Relaxed crystal structures

Be2(BO3)Br (R32), relaxed in PBE:
{"group": "R32", "cell": {"a": 4.474, "c": 16.613}, "sites": [["Be", "6c", 0, 0, 0.3604], ["B", "3a", 0, 0, 0], ["O", "9d", 0.6913, 0, 0], ["Br", "3b", 0, 0, 0.5]]}

Li3(SO4)Br (R3m), relaxed in PBE:
{"group": "R3m", "cell": {"a": 6.122, "c": 11.408}, "sites": [["Li", "9b", 0.1626, 0.8374, 0], ["S", "3a", 0, 0, 0.7601], ["Br", "3a", 0, 0, 0.1728], ["O", "3a", 0, 0, 0.8939], ["O", "9b", 0.2001, 0.7999, 0.384]]}

Li4(PO4)Br (P4/nmm), relaxed in PBE:
{"group": "P4/nmm", "origin": 2, "cell": {"a": 6.975, "c": 4.845}, "sites": [["P", "2b", 0.75, 0.25, 0.5], ["Li", "2a", 0.75, 0.25, 0], ["Li", "4d", 0, 0, 0], ["Li", "2c", 0.25, 0.25, 0.6579], ["Br", "2c", 0.25, 0.25, 0.1698], ["O", "8i", 0.25, 0.5737, 0.703]]}

NaBrO4 (Cmcm), relaxed in PBE:
{"group": "Cmcm", "cell": {"a": 7.513, "b": 6.902, "c": 7.489}, "sites": [["Na", "4c", 0, 0.6527, 0.25], ["Br", "4c", 0, 0.1657, 0.25], ["O", "8g", 0.1763, 0.0247, 0.25], ["O", "8f", 0, 0.3093, 0.0752]]}

Mg3O(BO3)Br (R3m), relaxed in PBE:
{"group": "R3m", "cell": {"a": 6.063, "c": 15.502}, "sites": [["Mg", "9b", 0.1677, 0.8323, 0], ["B", "3a", 0, 0, 0.7013], ["Br", "3a", 0, 0, 0.2011], ["O", "3a", 0, 0, 0.9658], ["O", "9b", 0.1993, 0.8007, 0.3666]]}

Li3(SO4)Br (P63mc), relaxed in PBE:
{"group": "P6_3mc", "cell": {"a": 6.163, "c": 7.585}, "sites": [["Li", "6c", 0.1804, 0.8196, 0], ["Br", "2a", 0, 0, 0.2845], ["S", "2b", "1/3", "2/3", 0.6392], ["O", "2b", "1/3", "2/3", 0.8382], ["O", "6c", 0.4656, 0.5344, 0.5751]]}

Na3(SO4)Br (R3m), relaxed in PBE:
{"group": "R3m", "cell": {"a": 6.874, "c": 12.134}, "sites": [["Na", "9b", 0.162, 0.838, 0], ["S", "3a", 0, 0, 0.7582], ["Br", "3a", 0, 0, 0.1736], ["O", "3a", 0, 0, 0.8835], ["O", "9b", 0.2143, 0.7857, 0.385]]}
